Relaxed structures from a DFT study of an adlayer of CH3C on Al-terminated Al3Ti(110)

They can include metastable forms and reference structures, such as a clean host or a free molecule. Learned potentials proposed many of the starting structures, and made any amorphous part.

A slab (Al66C24H36Ti18), relaxed in rev-vdW-DF2 with the first 48 atoms held:
144
Lattice="10.842 0 0 -2.7105 12.9145 0 0 0 25" pbc="T T F"
Al 1.355 2.152 6
Al 4.066 2.152 6
Al 6.776 2.152 6
Al 9.487 2.152 6
Al -1.355 6.457 6
Al 1.355 6.457 6
Al 4.066 6.457 6
Al 6.776 6.457 6
Al -1.355 10.762 6
Al 1.355 10.762 6
Al 4.066 10.762 6
Al 6.776 10.762 6
Al 0 0 7.355
Ti 2.711 0 7.355
Al 5.421 0 7.355
Ti 8.132 0 7.355
Ti 0 4.305 7.355
Al 2.71 4.305 7.355
Ti 5.421 4.305 7.355
Al 8.132 4.305 7.355
Al 0 8.61 7.355
Ti 2.711 8.61 7.355
Al 5.421 8.61 7.355
Ti 8.131 8.61 7.355
Al 1.355 2.152 8.71
Al 4.066 2.152 8.71
Al 6.776 2.152 8.71
Al 9.487 2.152 8.71
Al -1.355 6.457 8.71
Al 1.355 6.457 8.71
Al 4.066 6.457 8.71
Al 6.776 6.457 8.71
Al -1.355 10.762 8.71
Al 1.355 10.762 8.71
Al 4.066 10.762 8.71
Al 6.776 10.762 8.71
Ti 0 0 10.066
Al 2.711 0 10.066
Ti 5.421 0 10.066
Al 8.132 0 10.066
Al 0 4.305 10.066
Ti 2.71 4.305 10.066
Al 5.421 4.305 10.066
Ti 8.132 4.305 10.066
Ti 0 8.61 10.066
Al 2.711 8.61 10.066
Ti 5.421 8.61 10.066
Al 8.131 8.61 10.066
Al 9.507 2.154 11.298
Al 1.378 6.445 11.259
Al 1.372 2.132 11.425
Al 6.764 2.154 11.402
Al 4.055 6.409 11.395
Al -1.34 6.517 11.444
Al 6.764 6.47 11.444
Al -1.366 10.812 11.443
Al 1.354 10.812 11.412
Al 4.079 10.762 11.366
Al 4.085 2.127 11.506
Al 6.765 10.741 11.505
Al 8.015 4.33 12.743
Al -0.238 8.779 12.736
Al 5.45 0.078 12.836
Ti -0.027 4.385 12.806
Al 5.529 8.542 12.773
Al -2.583 12.825 12.757
Ti 8.216 0 12.918
Al 2.667 4.122 12.901
Ti 5.377 4.376 12.879
Ti 2.733 8.595 12.854
Ti 2.841 0.027 13.643
Al 9.377 2.253 13.838
Al 1.063 6.66 13.762
Ti 8.052 8.591 13.778
Al 3.971 10.558 14.016
Al 1.101 2.116 14.084
Al 6.854 2.084 14.116
Al 9.396 6.229 14.145
Al 3.699 6.304 14.056
Al 6.617 6.366 14.125
Al 1.461 10.629 14.094
Al 6.686 10.87 14.233
C 4.149 8.348 14.335
C 1.094 8.589 14.257
Al -1.332 10.797 14.273
Al 4.29 2.341 14.443
C 9.389 4.191 14.362
C 10.417 0.779 14.489
C 2.02 5.171 14.516
C 5.201 5.13 14.745
C 5.122 11.912 14.767
C 2.636 1.508 15.102
C 8.046 7.177 15.236
C 0.19 11.695 15.206
C 8.05 9.92 15.294
C 5.79 2.16 15.67
C 0.94 8.406 15.784
C 4.458 8.537 15.83
C 10.559 0.292 15.915
C 9.074 3.987 15.863
C 1.651 4.747 15.937
H 1.331 3.692 16.003
H 7.992 3.984 16.069
H 1.286 7.416 16.14
H -0.104 8.522 16.122
H 5.532 8.455 16.068
H -1.987 12.805 16.099
H 9.47 3.025 16.249
H 4.118 9.52 16.227
C 4.784 12.35 16.18
H 7.136 12.412 16.167
C 5.147 5.055 16.263
H 0.801 5.328 16.342
H 1.563 9.128 16.345
H 3.693 12.489 16.272
H 7.95 0.404 16.444
H 9.546 4.759 16.497
H 3.92 7.798 16.452
C 2.718 1.653 16.621
H 4.359 4.362 16.597
H 10.388 1.097 16.655
H 6.087 4.659 16.677
H 2.475 4.87 16.659
C 7.996 6.977 16.742
C 0.308 11.52 16.71
H 4.966 6.018 16.772
C 8.067 10.029 16.808
H 3.51 1.023 17.044
H 2.945 2.68 16.951
H 5.082 11.621 16.957
H 1.775 1.386 17.13
C 5.962 2.104 17.149
H 7.793 5.942 17.053
H 0.135 10.493 17.064
H 1.318 11.808 17.06
H 8.946 7.265 17.228
H 7.208 7.593 17.205
H 7.1 9.718 17.244
H 8.261 11.043 17.186
H 8.836 9.381 17.253
H -0.407 12.151 17.259
H 5.727 1.089 17.523
H 6.988 2.325 17.498
H 5.269 2.766 17.697

A slab (Al66C24H36Ti18), relaxed in rev-vdW-DF2 with the first 48 atoms held:
144
Lattice="10.842 0 0 -2.7105 12.9145 0 0 0 25" pbc="T T F"
Al 1.355 2.152 6
Al 4.066 2.152 6
Al 6.776 2.152 6
Al 9.487 2.152 6
Al -1.355 6.457 6
Al 1.355 6.457 6
Al 4.066 6.457 6
Al 6.776 6.457 6
Al -1.355 10.762 6
Al 1.355 10.762 6
Al 4.066 10.762 6
Al 6.776 10.762 6
Al 0 0 7.355
Ti 2.711 0 7.355
Al 5.421 0 7.355
Ti 8.132 0 7.355
Ti 0 4.305 7.355
Al 2.71 4.305 7.355
Ti 5.421 4.305 7.355
Al 8.132 4.305 7.355
Al 0 8.61 7.355
Ti 2.711 8.61 7.355
Al 5.421 8.61 7.355
Ti 8.131 8.61 7.355
Al 1.355 2.152 8.71
Al 4.066 2.152 8.71
Al 6.776 2.152 8.71
Al 9.487 2.152 8.71
Al -1.355 6.457 8.71
Al 1.355 6.457 8.71
Al 4.066 6.457 8.71
Al 6.776 6.457 8.71
Al -1.355 10.762 8.71
Al 1.355 10.762 8.71
Al 4.066 10.762 8.71
Al 6.776 10.762 8.71
Ti 0 0 10.066
Al 2.711 0 10.066
Ti 5.421 0 10.066
Al 8.132 0 10.066
Al 0 4.305 10.066
Ti 2.71 4.305 10.066
Al 5.421 4.305 10.066
Ti 8.132 4.305 10.066
Ti 0 8.61 10.066
Al 2.711 8.61 10.066
Ti 5.421 8.61 10.066
Al 8.131 8.61 10.066
Al 9.498 2.168 11.273
Al 1.394 6.433 11.262
Al 4.057 10.754 11.291
Al 1.37 2.111 11.424
Al 6.757 2.179 11.398
Al -1.332 6.509 11.442
Al 1.329 10.807 11.419
Al 4.051 2.162 11.493
Al 4.07 6.382 11.472
Al 6.784 6.472 11.493
Al 6.766 10.723 11.455
Al -1.389 10.822 11.457
Al 5.218 0.034 12.749
Al 2.7 4.229 12.803
Al 7.915 4.306 12.754
Al 5.491 8.575 12.8
Al -0.302 8.767 12.75
Al -2.591 12.892 12.762
Ti 8.087 0.028 12.925
Ti -0.048 4.321 12.882
Ti 2.746 8.629 12.883
Ti 5.338 4.295 13.589
Ti -0.037 12.834 13.648
Al 9.446 2.184 13.832
Al 1.017 6.643 13.762
Ti 8.011 8.639 13.794
Al 4.003 10.796 13.922
Al 6.799 2.019 14.078
Al 1.205 2.239 14.068
Al 9.345 6.211 14.117
Al 3.656 6.376 14.149
Al 1.423 10.588 14.129
Al 3.98 2.152 14.234
Al 6.61 6.507 14.245
C 1.055 8.566 14.242
Al 6.594 10.973 14.171
C 9.651 0.161 14.325
C 9.231 4.176 14.341
Al -1.446 10.784 14.272
C 3.807 12.884 14.3
C 4.068 8.456 14.364
C 1.981 5.153 14.488
C 2.483 1.344 15.207
C 5.513 3.007 15.182
C 5.164 5.557 15.174
C 0.117 11.616 15.225
C 8.155 7.275 15.269
C 7.887 9.974 15.292
C 9.953 0.258 15.827
C 0.902 8.358 15.767
C 4.401 8.743 15.821
C 3.604 12.732 15.812
C 8.954 4.05 15.851
C 1.961 4.628 15.917
H 1.132 3.924 16.109
H 7.894 4.216 16.095
H 1.248 7.36 16.108
H -0.144 8.457 16.097
H 5.471 8.642 16.062
H 4.109 9.773 16.129
H 2.545 12.786 16.112
H -2.57 12.863 16.063
H 9.848 1.282 16.24
H 2.896 4.106 16.17
H 4 11.767 16.2
H 9.22 3.056 16.266
H 1.517 9.071 16.349
H 6.88 0.578 16.382
H 9.565 4.76 16.439
H 6.548 12.555 16.427
H 3.828 8.091 16.502
C 2.466 1.42 16.722
C 5.464 2.818 16.688
H 1.838 5.442 16.657
C 5.196 5.765 16.679
C 0.099 11.361 16.724
C 8.189 7.094 16.777
C 7.869 10.123 16.802
H 5.292 1.778 16.994
H 5.403 6.801 16.976
H -0.068 10.312 17.003
H 1.541 0.992 17.146
H 2.516 2.449 17.107
H 8.032 6.062 17.117
H 3.303 0.88 17.188
H 6.409 3.121 17.175
H 4.661 3.401 17.162
H 5.98 5.164 17.161
H 4.242 5.495 17.164
H 9.16 7.411 17.199
H 6.91 9.768 17.225
H 7.993 11.154 17.163
H 1.056 11.654 17.195
H -0.691 11.934 17.23
H 7.418 7.697 17.279
H 8.663 9.535 17.283

A slab (Al66C26H39Ti18), relaxed in rev-vdW-DF2 with the first 48 atoms held:
149
Lattice="10.842 0 0 -2.7105 12.9145 0 0 0 25" pbc="T T F"
Al 1.355 2.152 6
Al 4.066 2.152 6
Al 6.776 2.152 6
Al 9.487 2.152 6
Al -1.355 6.457 6
Al 1.355 6.457 6
Al 4.066 6.457 6
Al 6.776 6.457 6
Al -1.355 10.762 6
Al 1.355 10.762 6
Al 4.066 10.762 6
Al 6.776 10.762 6
Al 0 0 7.355
Ti 2.711 0 7.355
Al 5.421 0 7.355
Ti 8.132 0 7.355
Ti 0 4.305 7.355
Al 2.71 4.305 7.355
Ti 5.421 4.305 7.355
Al 8.132 4.305 7.355
Al 0 8.61 7.355
Ti 2.711 8.61 7.355
Al 5.421 8.61 7.355
Ti 8.131 8.61 7.355
Al 1.355 2.152 8.71
Al 4.066 2.152 8.71
Al 6.776 2.152 8.71
Al 9.487 2.152 8.71
Al -1.355 6.457 8.71
Al 1.355 6.457 8.71
Al 4.066 6.457 8.71
Al 6.776 6.457 8.71
Al -1.355 10.762 8.71
Al 1.355 10.762 8.71
Al 4.066 10.762 8.71
Al 6.776 10.762 8.71
Ti 0 0 10.066
Al 2.711 0 10.066
Ti 5.421 0 10.066
Al 8.132 0 10.066
Al 0 4.305 10.066
Ti 2.71 4.305 10.066
Al 5.421 4.305 10.066
Ti 8.132 4.305 10.066
Ti 0 8.61 10.066
Al 2.711 8.61 10.066
Ti 5.421 8.61 10.066
Al 8.131 8.61 10.066
Al 9.496 2.151 11.33
Al 1.395 6.462 11.279
Al 1.367 2.154 11.388
Al 6.739 2.171 11.386
Al -1.332 6.525 11.406
Al -1.386 10.822 11.43
Al 1.346 10.786 11.404
Al 4.045 10.774 11.395
Al 4.06 2.132 11.456
Al 4.075 6.393 11.476
Al 6.786 6.452 11.487
Al 6.755 10.764 11.455
Al -0.234 8.786 12.726
Al 2.703 12.822 12.746
Al 7.939 4.297 12.79
Ti -0.013 4.41 12.779
Al 5.542 8.586 12.75
Ti 5.39 12.891 12.754
Al 0.003 0.166 12.873
Al 2.713 4.227 12.892
Ti 2.807 8.633 12.881
Ti 0.036 12.842 13.03
Ti 5.352 4.248 13.656
Ti 8.066 8.627 13.693
Al 1.114 6.708 13.805
Al 9.391 2.232 13.94
Al 6.834 1.891 14.014
Al 1.395 2.23 14.043
Al 4.083 1.903 14.132
Al 9.433 6.282 14.063
Al -1.442 10.957 14.112
Al 6.721 10.986 14.121
Al 3.739 6.419 14.185
Al 6.672 6.454 14.226
Al 3.981 10.804 14.228
C 9.445 4.231 14.306
C 4.165 8.584 14.347
C 1.058 8.67 14.25
Al 1.374 10.712 14.252
C 2.083 5.24 14.561
C 5.347 12.234 14.697
C -0.054 1.235 14.781
C 5.529 2.787 15.148
C 2.878 0.587 15.2
C 5.231 5.522 15.205
C 8.189 7.303 15.212
C 8.05 10.029 15.206
C -0.116 12.14 15.212
C 2.667 10.916 15.642
C 0.877 8.307 15.749
C 9.245 4.143 15.832
C 4.732 8.692 15.764
H 5.656 8.112 15.898
H 1.186 3.859 16.031
C 1.97 4.636 15.951
H 1.216 7.283 16.017
H 7.225 12.623 16.034
C 5.003 12.823 16.048
H 6.625 0.076 16.101
C 10.688 0.506 16.068
H 8.189 4.227 16.129
H -0.174 8.376 16.072
H 5.006 9.721 16.059
H 8.192 0.898 16.181
H 9.626 3.187 16.242
H 0.782 0.025 16.342
H 2.917 4.172 16.264
H -1.026 4.926 16.366
H 1.499 8.966 16.373
H 3.175 2.347 16.494
H 3.991 8.358 16.512
H -0.184 10.34 16.492
C 2.992 1.271 16.555
C 5.74 2.673 16.649
C -0.179 11.431 16.575
H 1.718 5.389 16.724
C 5.216 5.648 16.72
C 8.221 7.1 16.718
C 7.859 10.089 16.709
H 10.406 1.177 16.906
H 5.282 12.213 16.925
H 5.779 1.63 17.006
H 6.698 3.124 16.958
H 8.13 6.054 17.037
H 6.932 9.577 17.014
H 3.824 0.833 17.129
H 5.21 6.68 17.1
C 2.84 10.968 17.119
H 7.783 11.11 17.112
H -1.075 11.7 17.148
H 2.077 1.125 17.153
H 4.958 3.17 17.242
H 4.332 5.164 17.163
H 6.095 5.167 17.176
H 9.16 7.476 17.163
H 7.403 7.636 17.221
H 0.678 11.716 17.19
H 8.677 9.598 17.256
H 3.849 10.674 17.462
H 2.69 11.984 17.54
H 2.127 10.323 17.672

A slab (Al66C26H39Ti18), relaxed in rev-vdW-DF2 with the first 48 atoms held:
149
Lattice="10.842 0 0 -2.7105 12.9145 0 0 0 25" pbc="T T F"
Al 1.355 2.152 6
Al 4.066 2.152 6
Al 6.776 2.152 6
Al 9.487 2.152 6
Al -1.355 6.457 6
Al 1.355 6.457 6
Al 4.066 6.457 6
Al 6.776 6.457 6
Al -1.355 10.762 6
Al 1.355 10.762 6
Al 4.066 10.762 6
Al 6.776 10.762 6
Al 0 0 7.355
Ti 2.711 0 7.355
Al 5.421 0 7.355
Ti 8.132 0 7.355
Ti 0 4.305 7.355
Al 2.71 4.305 7.355
Ti 5.421 4.305 7.355
Al 8.132 4.305 7.355
Al 0 8.61 7.355
Ti 2.711 8.61 7.355
Al 5.421 8.61 7.355
Ti 8.131 8.61 7.355
Al 1.355 2.152 8.71
Al 4.066 2.152 8.71
Al 6.776 2.152 8.71
Al 9.487 2.152 8.71
Al -1.355 6.457 8.71
Al 1.355 6.457 8.71
Al 4.066 6.457 8.71
Al 6.776 6.457 8.71
Al -1.355 10.762 8.71
Al 1.355 10.762 8.71
Al 4.066 10.762 8.71
Al 6.776 10.762 8.71
Ti 0 0 10.066
Al 2.711 0 10.066
Ti 5.421 0 10.066
Al 8.132 0 10.066
Al 0 4.305 10.066
Ti 2.71 4.305 10.066
Al 5.421 4.305 10.066
Ti 8.132 4.305 10.066
Ti 0 8.61 10.066
Al 2.711 8.61 10.066
Ti 5.421 8.61 10.066
Al 8.131 8.61 10.066
Al 4.07 2.174 11.295
Al 6.769 2.143 11.43
Al 1.352 2.159 11.392
Al 9.483 2.15 11.429
Al 6.765 6.425 11.411
Al 9.455 6.43 11.386
Al 1.366 6.503 11.385
Al 4.05 6.495 11.435
Al 1.345 10.725 11.408
Al -1.378 10.773 11.405
Al 4.078 10.756 11.48
Al 6.79 10.784 11.496
Al 8.082 4.368 12.726
Al 0.069 8.59 12.71
Al 2.938 12.879 12.733
Ti 5.36 4.34 12.844
Al 2.747 4.375 12.751
Al 5.251 8.604 12.766
Al 8.013 12.889 12.787
Ti 0.052 4.263 12.88
Ti -0.081 12.87 12.854
Ti 8.086 8.561 13.049
Ti 2.634 8.643 13.517
Ti 5.492 12.889 13.735
Al 4.122 1.929 13.804
Al 1.289 6.282 14.006
Al 6.753 2.393 14.074
Al 9.495 2.36 14.057
Al 4.099 6.373 14.099
Al 1.255 10.928 14.069
Al 1.521 2.377 14.172
Al 9.488 6.305 14.19
Al 4.039 10.728 14.198
C 4.33 0.021 14.269
C 1.259 0.286 14.26
Al 6.745 6.345 14.262
C -1.176 8.531 14.301
C 6.526 8.514 14.387
Al -1.295 10.781 14.426
Al 6.939 10.579 14.632
C 3.793 3.66 14.721
C -0.025 3.702 14.767
C 5.196 3.322 14.935
C 2.622 7.159 15.112
C 2.526 9.836 15.144
C 8.136 1.5 15.153
C 5.374 11.684 15.284
C 1.111 0.927 15.55
C 8.154 6.027 15.552
C -0.642 8.395 15.73
C 4.504 0.217 15.793
H 2.081 4.497 15.766
C 5.914 8.389 15.805
H 0.075 7.562 15.857
H 4.886 8.781 15.862
H 0.122 1.028 16.022
C 3.084 4.118 15.974
C 8.353 10.92 16.008
H 5.559 0.127 16.101
H -0.089 9.287 16.073
H 8.201 11.997 16.146
H 4.16 1.204 16.16
C -0.195 3.941 16.241
H 5.836 7.34 16.168
H 1.905 0.754 16.292
H 6.881 3.623 16.276
C 5.788 3.672 16.293
H 9.581 4.124 16.447
H -1.46 8.222 16.433
H 1.191 12.405 16.368
H 3.629 4.915 16.492
H 5.541 4.712 16.567
H 0.328 4.859 16.576
C 2.522 7.137 16.63
H 6.528 8.899 16.566
C 2.492 10.08 16.644
C 8.222 1.607 16.666
H 2.997 3.273 16.682
C 5.31 11.545 16.794
H 0.137 3.113 16.89
H 2.693 11.117 16.931
H 8.373 2.635 17.032
C 8.168 6.054 17.046
H 2.217 6.159 17.032
H 1.777 7.845 17.011
H 9.062 1.018 17.067
H 5.428 3.008 17.1
H 3.478 7.384 17.129
H 1.508 9.835 17.083
H 7.311 1.24 17.166
H 3.235 9.472 17.18
H 5.214 10.513 17.162
H 4.459 12.103 17.215
H 6.216 11.956 17.262
H 7.673 6.971 17.428
C 8.484 10.312 17.405
H 7.588 5.229 17.505
H 9.175 6.031 17.5
H 8.229 9.245 17.478
H -1.336 10.408 17.816
H 7.816 10.832 18.114

A slab (Al66C26H39Ti18), relaxed in rev-vdW-DF2 with the first 48 atoms held:
149
Lattice="10.842 0 0 -2.7105 12.9145 0 0 0 25" pbc="T T F"
Al 1.355 2.152 6
Al 4.066 2.152 6
Al 6.776 2.152 6
Al 9.487 2.152 6
Al -1.355 6.457 6
Al 1.355 6.457 6
Al 4.066 6.457 6
Al 6.776 6.457 6
Al -1.355 10.762 6
Al 1.355 10.762 6
Al 4.066 10.762 6
Al 6.776 10.762 6
Al 0 0 7.355
Ti 2.711 0 7.355
Al 5.421 0 7.355
Ti 8.132 0 7.355
Ti 0 4.305 7.355
Al 2.71 4.305 7.355
Ti 5.421 4.305 7.355
Al 8.132 4.305 7.355
Al 0 8.61 7.355
Ti 2.711 8.61 7.355
Al 5.421 8.61 7.355
Ti 8.131 8.61 7.355
Al 1.355 2.152 8.71
Al 4.066 2.152 8.71
Al 6.776 2.152 8.71
Al 9.487 2.152 8.71
Al -1.355 6.457 8.71
Al 1.355 6.457 8.71
Al 4.066 6.457 8.71
Al 6.776 6.457 8.71
Al -1.355 10.762 8.71
Al 1.355 10.762 8.71
Al 4.066 10.762 8.71
Al 6.776 10.762 8.71
Ti 0 0 10.066
Al 2.711 0 10.066
Ti 5.421 0 10.066
Al 8.132 0 10.066
Al 0 4.305 10.066
Ti 2.71 4.305 10.066
Al 5.421 4.305 10.066
Ti 8.132 4.305 10.066
Ti 0 8.61 10.066
Al 2.711 8.61 10.066
Ti 5.421 8.61 10.066
Al 8.131 8.61 10.066
Al 4.074 2.173 11.295
Al 6.772 2.146 11.429
Al 1.352 2.159 11.391
Al 9.483 2.152 11.428
Al 6.766 6.428 11.407
Al 9.457 6.431 11.4
Al 1.367 6.5 11.393
Al 4.051 6.492 11.431
Al 1.343 10.727 11.399
Al -1.38 10.77 11.405
Al 4.077 10.755 11.475
Al 6.789 10.784 11.501
Al 8.088 4.378 12.731
Al 0.069 8.594 12.704
Al 2.929 12.884 12.727
Ti 5.365 4.341 12.841
Al 2.747 4.368 12.759
Al 5.271 8.601 12.753
Al 8.007 12.895 12.778
Ti 0.054 4.258 12.88
Ti -0.087 12.866 12.856
Ti 8.11 8.564 13.088
Ti 2.65 8.643 13.459
Ti 5.483 12.897 13.711
Al 4.115 1.928 13.805
Al 1.29 6.289 14.016
Al 1.257 10.92 14.047
Al 6.752 2.393 14.069
Al 9.49 2.363 14.056
Al 4.11 6.374 14.084
Al 1.508 2.356 14.17
Al 9.501 6.321 14.217
Al 4.041 10.729 14.177
C 4.325 0.016 14.266
C 1.246 0.265 14.262
Al 6.754 6.345 14.263
C -1.149 8.554 14.337
C 6.518 8.523 14.388
Al -1.301 10.805 14.434
Al 6.926 10.601 14.598
C 3.8 3.664 14.717
C -0.025 3.699 14.766
C 5.199 3.321 14.933
C 8.131 1.498 15.146
C 2.644 7.15 15.105
C 2.534 9.82 15.107
C 5.361 11.698 15.268
C 1.089 0.909 15.551
C 8.15 6.029 15.564
H 0.6 8.195 15.612
C -0.457 8.465 15.705
C 4.495 0.216 15.791
H 2.086 4.496 15.761
C 5.879 8.389 15.79
H 4.843 8.761 15.823
H 0.097 1.004 16.016
C 3.084 4.108 15.97
C 8.326 10.9 16.002
H 5.549 0.132 16.102
H 4.144 1.202 16.153
C -0.195 3.942 16.239
H 5.813 7.338 16.151
H 1.881 0.739 16.297
H 6.883 3.621 16.276
C 5.789 3.668 16.292
H -0.47 9.421 16.254
H 8.191 11.959 16.251
H 9.581 4.13 16.444
H -0.951 7.739 16.372
H 1.182 12.403 16.366
H 3.633 4.892 16.504
H 5.54 4.707 16.568
H 0.33 4.86 16.571
C 2.573 7.127 16.626
H 6.465 8.905 16.565
C 2.474 10.067 16.605
C 8.219 1.603 16.659
H 2.986 3.253 16.665
C 5.286 11.549 16.776
H 0.135 3.114 16.891
H 2.677 11.105 16.89
H 8.383 2.629 17.024
H 2.279 6.147 17.026
H 1.83 7.822 17.034
H 1.48 9.83 17.022
H 9.051 1.003 17.06
H 5.429 3.002 17.097
C 8.142 6.063 17.058
H 3.536 7.376 17.109
H 5.159 10.515 17.13
H 7.303 1.249 17.16
H 8.388 9.02 17.161
H 3.206 9.461 17.157
H 4.446 12.123 17.195
C 8.389 10.107 17.301
H 6.199 11.932 17.254
H 7.682 7.003 17.425
H 7.52 5.266 17.511
H 9.139 5.998 17.531
H -1.543 10.343 17.888
H 7.534 10.345 17.96

A slab (Al66C26H39Ti18), relaxed in rev-vdW-DF2 with the first 48 atoms held:
149
Lattice="10.842 0 0 -2.7105 12.9145 0 0 0 25" pbc="T T F"
Al 1.355 2.152 6
Al 4.066 2.152 6
Al 6.776 2.152 6
Al 9.487 2.152 6
Al -1.355 6.457 6
Al 1.355 6.457 6
Al 4.066 6.457 6
Al 6.776 6.457 6
Al -1.355 10.762 6
Al 1.355 10.762 6
Al 4.066 10.762 6
Al 6.776 10.762 6
Al 0 0 7.355
Ti 2.711 0 7.355
Al 5.421 0 7.355
Ti 8.132 0 7.355
Ti 0 4.305 7.355
Al 2.71 4.305 7.355
Ti 5.421 4.305 7.355
Al 8.132 4.305 7.355
Al 0 8.61 7.355
Ti 2.711 8.61 7.355
Al 5.421 8.61 7.355
Ti 8.131 8.61 7.355
Al 1.355 2.152 8.71
Al 4.066 2.152 8.71
Al 6.776 2.152 8.71
Al 9.487 2.152 8.71
Al -1.355 6.457 8.71
Al 1.355 6.457 8.71
Al 4.066 6.457 8.71
Al 6.776 6.457 8.71
Al -1.355 10.762 8.71
Al 1.355 10.762 8.71
Al 4.066 10.762 8.71
Al 6.776 10.762 8.71
Ti 0 0 10.066
Al 2.711 0 10.066
Ti 5.421 0 10.066
Al 8.132 0 10.066
Al 0 4.305 10.066
Ti 2.71 4.305 10.066
Al 5.421 4.305 10.066
Ti 8.132 4.305 10.066
Ti 0 8.61 10.066
Al 2.711 8.61 10.066
Ti 5.421 8.61 10.066
Al 8.131 8.61 10.066
Al 1.35 2.144 11.326
Al 4.105 2.167 11.404
Al -1.343 6.429 11.446
Al 1.374 6.465 11.424
Al 4.106 6.495 11.416
Al 6.8 6.46 11.396
Al 1.349 10.743 11.412
Al 6.783 10.768 11.415
Al 6.803 2.147 11.457
Al 9.508 2.131 11.541
Al -1.369 10.745 11.458
Al 4.053 10.801 11.486
Ti 5.479 4.354 12.636
Al 2.826 4.158 12.731
Al 8.117 4.316 12.681
Al 5.643 0.148 12.839
Ti 0.071 4.362 12.755
Al 0.137 8.563 12.765
Al 5.348 8.679 12.757
Al 7.837 12.858 12.768
Ti 2.691 0.031 12.916
Ti 8.224 8.575 13.174
Ti 2.747 8.556 13.645
Al 1.485 2.284 13.999
Al 4.134 6.004 14.101
Al 1.377 6.193 14.053
Al 1.329 10.966 14.098
C 1.129 0.246 14.18
Ti 8.112 0.59 14.212
Al 6.714 6.35 14.202
Al 4.104 10.918 14.201
C 4.234 0.197 14.314
Al 4.301 2.362 14.317
Al 9.745 2.95 14.435
Al 9.32 6.162 14.371
C -1.087 8.252 14.408
C 6.59 8.564 14.398
Al -1.261 11.026 14.467
Al 6.933 10.684 14.669
C 0.027 4.87 14.779
C 2.793 7.064 15.085
C 2.662 9.894 15.139
Al 7.047 3.736 15.268
C 5.419 11.839 15.323
C 0.781 0.993 15.41
C 8.365 2.095 15.512
C 7.846 5.58 15.611
H 0.68 8 15.713
H 10.591 0.948 15.777
C -0.371 8.321 15.756
C 5.912 8.441 15.782
H 4.869 8.79 15.77
C 1.609 12.887 15.836
C 8.388 10.931 16.038
H -0.339 9.355 16.15
H 1.495 0.907 16.242
C 4.343 2.943 16.25
H 5.87 7.397 16.157
H 1.217 11.897 16.156
H 5.334 0.081 16.254
C 0.257 4.664 16.28
H 8.278 11.984 16.327
H 3.668 0.673 16.37
H 1.186 4.097 16.46
H -0.871 7.721 16.534
C 5.572 3.413 16.592
C 2.895 6.798 16.589
H 6.459 8.987 16.569
C 2.607 9.913 16.659
H -0.559 4.099 16.767
H 0.338 5.607 16.846
H 2.955 5.724 16.835
C 5.319 11.797 16.85
C 8.556 2.02 17.034
H 2.317 2.475 16.97
C 7.935 6.137 17.033
H 3.791 7.264 17.031
H 1.654 9.503 17.035
H 2.033 7.204 17.148
H 8.146 7.218 17.061
H 8.432 9.024 17.142
H 3.402 9.292 17.099
H 2.718 10.909 17.107
H 4.491 12.42 17.228
H 9.424 1.404 17.333
C 3.299 2.79 17.339
C 8.466 10.105 17.312
H 5.162 10.785 17.254
H 6.238 12.185 17.319
H 7.673 1.582 17.526
H 8.706 3.007 17.508
H 8.716 5.652 17.649
H 6.986 6.016 17.585
H 3.153 3.74 17.884
H -1.446 10.303 17.879
H 7.63 10.347 17.994
H 3.612 2.058 18.109
C 5.85 3.719 18.058
H 6.894 3.974 18.266
H 5.231 4.565 18.414
H 5.588 2.857 18.7
